Relaxed point defects in Si3As2O9 (I-43m)

Each is one defect in a periodic cell, named by the atoms that it adds and removes. Nearby atoms may have rearranged, and its site needn't be the most stable one. Unless it was free, the lattice is the bulk crystal's, which may come from another functional.

One O vacancy (As16O71Si24), relaxed in r2SCAN:
111
Lattice="8.9663 8.9663 0 0 -8.9663 8.9663 8.9663 0 -8.9663" pbc="T T T"
As 10.108 0.92 -8.046
As 16.738 7.816 -7.816
O 8.949 -0.031 -7.048
O 13.455 4.484 -6.42
As 14.593 3.345 -5.621
As 12.315 5.622 -5.622
O 7.636 -1.33 -4.573
O 10.303 1.333 -4.578
Si 8.966 -2.241 -4.483
Si 6.729 0.003 -4.484
Si 11.207 0.003 -4.484
Si 8.974 2.244 -4.485
O 13.455 2.546 -4.483
O 11.52 4.483 -4.483
O 15.391 4.483 -4.483
O 13.455 6.42 -4.484
O 10.293 -1.326 -4.4
O 7.646 1.327 -4.401
As 12.315 3.344 -3.344
As 14.593 5.621 -3.345
O 8.88 -3.154 -3.154
O 12.115 0.088 -3.151
O 5.825 -0.077 -3.147
O 9.06 3.144 -3.144
O 13.455 4.483 -2.546
Si 8.966 -4.483 -2.241
Si 4.489 -0.008 -2.248
Si 13.446 -0.001 -2.242
Si 8.974 4.485 -2.244
O 8.967 0 -1.937
O 7.636 -4.573 -1.33
O 10.293 -4.4 -1.326
O 4.397 -1.34 -1.34
O 13.361 -1.33 -1.33
O 4.536 1.302 -1.302
O 13.536 1.328 -1.328
O 7.646 4.401 -1.327
O 10.303 4.578 -1.333
As 16.738 1.15 -1.15
As 10.106 -1.139 -1.139
As 7.83 1.139 -1.139
As 10.108 8.046 -0.92
O 5.825 -3.147 -0.077
O 12.115 3.151 -0.088
O 8.949 -7.048 -0.031
Si 6.729 -4.484 0.003
Si 11.207 -4.484 0.003
Si 4.489 -2.248 -0.008
Si 13.446 -2.242 -0.001
O 8.967 -1.937 0
O 7.031 0 0
O 10.904 0 0
O 15.966 0 0
O 8.967 1.937 0
Si 4.489 2.248 0.008
Si 13.446 2.242 0.001
Si 6.729 4.484 -0.003
Si 11.207 4.484 -0.003
O 8.949 7.048 0.031
O 5.804 -5.804 0.089
O 3.166 -3.163 0.096
O 12.115 -3.151 0.088
O 5.825 3.147 0.077
As 7.83 -1.139 1.139
As 10.106 1.139 1.139
O 10.303 -4.578 1.333
O 7.646 -4.401 1.327
O 4.536 -1.302 1.302
O 13.536 -1.328 1.328
O 4.397 1.34 1.34
O 13.361 1.33 1.33
O 10.293 4.4 1.326
O 7.636 4.573 1.33
O 8.967 0 1.937
Si 8.974 -4.485 2.244
Si 4.489 0.008 2.248
Si 13.446 0.001 2.242
Si 8.966 4.483 2.241
O 4.487 -4.483 2.547
O 9.06 -3.144 3.144
O 5.825 0.077 3.147
O 5.804 -8.877 3.162
O 8.88 -5.799 3.167
O 0.086 -3.155 3.155
O 3.166 -0.096 3.163
O 12.115 -0.088 3.151
O 8.88 3.154 3.154
As 5.627 -5.622 3.345
As 3.348 -3.345 3.345
O 7.646 -1.327 4.401
O 10.293 1.326 4.4
O 4.487 -6.419 4.484
O 2.548 -4.483 4.483
O 6.423 -4.483 4.483
O 4.487 -2.547 4.483
Si 8.974 -2.244 4.485
Si 6.729 -0.003 4.484
Si 11.207 -0.003 4.484
Si 8.966 2.241 4.483
O 10.303 -1.333 4.578
O 7.636 1.33 4.573
As 3.348 -5.621 5.621
As 5.627 -3.345 5.622
O 3.166 -8.87 5.804
O 0.086 -5.811 5.811
O 8.88 -3.167 5.799
O 5.804 -0.089 5.804
O 4.487 -4.484 6.419
O 8.949 0.031 7.048
O 3.166 -5.804 8.87
O 5.804 -3.162 8.877
